Relaxed surfaces of ZnCd3Te4 (Pmn21)

Miller indices refer to the conventional cell with roughly a = 9.0 Å, b = 7.8 Å, c = 7.4 Å. A slab's termination, or an adsorbate's site, needn't be the most stable one. Unless it was free, the lattice is the bulk crystal's, which may come from another functional.

A (100) slab (12 Cd, 16 Te and 4 Zn atoms), relaxed in r2SCAN+rVV10 with the first 16 atoms held:
32
Lattice="7.4345 0 0 0 7.8245 0 0 0 30.2986" pbc="T T F"
Zn 0.007 1.319 11.71
Te 4.8 1.344 11.71
Cd 3.721 6.565 11.71
Te 0.895 6.662 11.71
Te 0.883 2.558 13.873
Cd 3.703 2.592 13.98
Cd 7.42 5.232 13.961
Te 4.6 5.266 14.068
Te 4.612 1.163 16.231
Cd 0.003 1.26 16.231
Te 1.083 6.481 16.231
Zn 3.725 6.506 16.231
Te 4.6 5.266 18.393
Cd 3.703 2.592 18.481
Cd 7.42 5.232 18.5
Te 0.883 2.558 18.588
Te 4.532 1.267 6.975
Te 1.043 6.363 6.976
Cd 7.129 0.806 7.777
Zn 3.415 6.928 7.779
Cd 3.743 2.522 9.353
Te 4.617 5.248 9.369
Cd 0.045 5.296 9.366
Te 0.899 2.581 9.576
Te 4.792 1.331 20.757
Zn 0.03 1.38 20.814
Cd 3.738 6.513 20.808
Te 0.888 6.674 20.756
Cd 3.396 3.059 22.442
Cd 7.074 4.831 22.446
Te 0.799 2.416 23.084
Te 4.517 5.425 23.272

A (110) slab (12 Cd, 16 Te and 4 Zn atoms), relaxed in r2SCAN+rVV10:
32
Lattice="7.4345 0 0 0 11.9563 0 0 0 25.2863" pbc="T T F"
Te 1.085 2.643 6.984
Te 4.58 11.897 7.569
Zn 3.429 2.208 7.902
Cd 7.174 0.6 8.226
Te 0.823 6.945 8.33
Te 4.721 4.153 9.083
Cd 0.208 4.314 9.078
Cd 3.351 6.571 9.254
Cd 3.794 11.155 10.154
Te 0.95 11.14 10.304
Cd 0.087 8.415 10.571
Te 4.676 8.497 10.759
Te 0.974 3.298 11.643
Cd 3.817 3.405 11.683
Zn 0.094 0.836 12.165
Te 4.872 0.848 12.2
Te 1.154 7.69 13.087
Zn 3.811 7.703 13.121
Cd 0.1 5.133 13.603
Te 4.691 5.24 13.643
Te 0.959 0.041 14.528
Cd 3.804 0.124 14.715
Te 4.667 9.355 14.982
Cd 0.077 9.34 15.132
Cd 7.068 1.967 16.033
Cd 3.925 4.225 16.208
Te 1.004 4.386 16.203
Te 4.54 1.594 16.956
Cd 3.457 7.938 17.06
Zn 7.147 6.33 17.384
Te 0.862 8.598 17.717
Te 4.803 5.896 18.303

A (010) slab (12 Cd, 16 Te and 4 Zn atoms), relaxed in r2SCAN+rVV10:
32
Lattice="7.4345 0 0 0 9.0405 0 0 0 27.7039" pbc="T T F"
Te 4.474 4.52 6.963
Te 4.704 0 7.111
Zn 7.043 0 8.036
Cd 7.001 4.52 7.952
Cd 3.875 2.275 8.524
Cd 3.875 6.765 8.524
Te 0.953 2.164 8.593
Te 0.953 6.877 8.593
Cd 0.062 2.248 11.292
Te 4.668 2.352 11.252
Te 4.668 6.689 11.252
Cd 0.062 6.792 11.292
Te 1.158 4.52 12.533
Zn 3.803 4.52 12.488
Cd 3.794 0 12.564
Te 0.969 0 12.725
Te 4.686 4.52 14.979
Cd 0.077 4.52 15.14
Zn 0.086 0 15.216
Te 4.875 0 15.171
Cd 3.78 2.272 16.412
Cd 3.78 6.768 16.412
Te 0.951 2.168 16.452
Te 0.951 6.872 16.452
Te 4.67 2.357 19.111
Te 4.67 6.684 19.111
Cd 0.157 2.245 19.18
Cd 0.157 6.796 19.18
Zn 3.326 4.52 19.668
Cd 3.283 0 19.752
Te 0.987 4.52 20.593
Te 0.757 0 20.741

A (120) slab (18 Cd, 24 Te and 6 Zn atoms), relaxed in r2SCAN+rVV10:
48
Lattice="7.4345 0 0 0 19.7014 0 0 0 24.8128" pbc="T T F"
Te 4.572 1.394 7.032
Te 0.863 4.32 7.388
Cd 7.119 1.887 7.928
Te 4.593 9.341 8.025
Cd 3.42 3.623 8.13
Te 1.113 12.115 8.299
Cd 7.185 9.787 8.844
Te 4.805 17.003 8.816
Zn 3.473 11.419 9.029
Cd 3.934 19.614 9.34
Te 1.009 19.579 9.395
Zn 7.124 17.367 9.757
Cd 0.095 5.169 9.938
Te 4.681 5.142 10.103
Cd 3.818 7.865 10.281
Te 0.97 7.839 10.433
Cd 0.117 12.925 10.792
Te 4.686 12.934 10.771
Cd 3.806 15.659 11.025
Te 0.953 15.631 11.213
Cd 0.104 1.036 11.83
Te 4.69 1.12 11.811
Te 1.163 3.639 12.076
Zn 3.825 3.63 12.088
Zn 0.108 8.816 12.725
Te 4.88 8.807 12.737
Te 0.973 11.326 13.002
Cd 3.821 11.409 12.983
Te 4.67 16.516 13.6
Cd 0.089 16.488 13.788
Te 0.968 19.213 14.042
Cd 3.834 19.222 14.021
Te 4.687 4.607 14.379
Cd 0.101 4.58 14.532
Te 0.963 7.303 14.71
Cd 3.812 7.276 14.875
Zn 3.407 14.779 15.056
Te 4.727 12.568 15.417
Cd 0.217 12.533 15.472
Zn 7.19 1.026 15.784
Cd 3.468 2.658 15.969
Te 1.087 15.144 15.997
Te 4.831 0.33 16.514
Cd 7.137 8.823 16.683
Te 0.876 3.104 16.788
Cd 3.402 10.558 16.885
Te 4.581 8.125 17.425
Te 0.855 11.051 17.781
